Relaxed structures: Ca2In2S5

Sheets with different numbers of (0001) layers were taken from layered Ca2In2S5, stacked as in the bulk. Indices refer to the conventional cell of the ordered crystal (P-3m1). Each sheet stands free in vacuum, and its atoms and in-plane lattice relaxed.

Ca2In2S5 (P-3m1), relaxed in rVV10 (our DFT code):
{"group": "P-3m1", "cell": {"a": 4.061, "c": 16.147}, "sites": [["Ca", "2d", "1/3", "2/3", 0.1022], ["In", "2d", "1/3", "2/3", 0.6566], ["S", "1a", 0, 0, 0], ["S", "2d", "1/3", "2/3", 0.4102], ["S", "2d", "1/3", "2/3", 0.8055]]}

Ca2In2S5 (P-3m1), relaxed in r2SCAN+D3(BJ) (our DFT code):
{"group": "P-3m1", "cell": {"a": 4.011, "c": 16.076}, "sites": [["Ca", "2d", "1/3", "2/3", 0.1022], ["In", "2d", "1/3", "2/3", 0.6573], ["S", "1a", 0, 0, 0], ["S", "2d", "1/3", "2/3", 0.4075], ["S", "2d", "1/3", "2/3", 0.8044]]}

A sheet of Ca2In2S5 (P-3m1), 1 layer, relaxed in HSE06+D3 (VASP):
9
Lattice="4.0092 0 0 -2.0046 3.4721 0 0 0 26.2457" pbc="T T F"
S 2.005 1.157 6.548
In 0 2.315 7.595
S 0 2.315 9.955
Ca 2.005 1.157 11.469
S 0 0 13.123
Ca 0 2.315 14.777
S 2.005 1.157 16.291
In 2.005 1.157 18.651
S 0 2.315 19.697

A sheet of Ca2In2S5 (P-3m1), 1 layer, relaxed in rVV10 (our DFT code):
9
Lattice="4.0484 0 0 -2.0242 3.506 0 0 0 26.2457" pbc="T T F"
S 2.024 1.169 6.471
In 0 2.337 7.567
S 0 2.337 9.971
Ca 2.024 1.169 11.468
S 0 0 13.123
Ca 0 2.337 14.778
S 2.024 1.169 16.275
In 2.024 1.169 18.678
S 0 2.337 19.774

A sheet of Ca2In2S5 (P-3m1), 1 layer, relaxed in r2SCAN+D3(BJ) (our DFT code):
9
Lattice="4.0009 0 0 -2.0005 3.4649 0 0 0 26.2457" pbc="T T F"
S 2 1.155 6.544
In 0 2.31 7.604
S 0 2.31 9.969
Ca 2 1.155 11.477
S 0 0 13.123
Ca 0 2.31 14.769
S 2 1.155 16.276
In 2 1.155 18.642
S 0 2.31 19.701

A sheet of Ca2In2S5 (P-3m1), 2 layers, relaxed in HSE06+D3 (VASP):
18
Lattice="4.0155 0 0 -2.0077 3.4775 0 0 0 42.3889" pbc="T T F"
S 2.008 1.159 6.533
In 0 2.318 7.575
S 0 2.318 9.935
Ca 2.008 1.159 11.443
S 0 0 13.094
Ca 0 2.318 14.743
S 2.008 1.159 16.248
In 2.008 1.159 18.607
S 0 2.318 19.637
S 2.008 1.159 22.752
In 0 2.318 23.782
S 0 2.318 26.141
Ca 2.008 1.159 27.646
S 0 0 29.295
Ca 0 2.318 30.946
S 2.008 1.159 32.454
In 2.008 1.159 34.814
S 0 2.318 35.856

A sheet of Ca2In2S5 (P-3m1), 2 layers, relaxed in rVV10 (our DFT code):
18
Lattice="4.0557 0 0 -2.0279 3.5123 0 0 0 42.3889" pbc="T T F"
S 2.028 1.171 6.49
In 0 2.342 7.582
S 0 2.342 9.986
Ca 2.028 1.171 11.478
S 0 0 13.128
Ca 0 2.342 14.778
S 2.028 1.171 16.267
In 2.028 1.171 18.671
S 0 2.342 19.751
S 2.028 1.171 22.638
In 0 2.342 23.718
S 0 2.342 26.122
Ca 2.028 1.171 27.611
S 0 0 29.261
Ca 0 2.342 30.911
S 2.028 1.171 32.403
In 2.028 1.171 34.807
S 0 2.342 35.899

A sheet of Ca2In2S5 (P-3m1), 2 layers, relaxed in r2SCAN+D3(BJ) (our DFT code):
18
Lattice="4.0051 0 0 -2.0025 3.4685 0 0 0 42.3889" pbc="T T F"
S 2.003 1.156 6.564
In 0 2.312 7.621
S 0 2.312 9.987
Ca 2.003 1.156 11.492
S 0 0 13.138
Ca 0 2.312 14.784
S 2.003 1.156 16.289
In 2.003 1.156 18.655
S 0 2.312 19.699
S 2.003 1.156 22.69
In 0 2.312 23.734
S 0 2.312 26.1
Ca 2.003 1.156 27.605
S 0 0 29.251
Ca 0 2.312 30.897
S 2.003 1.156 32.402
In 2.003 1.156 34.768
S 0 2.312 35.825
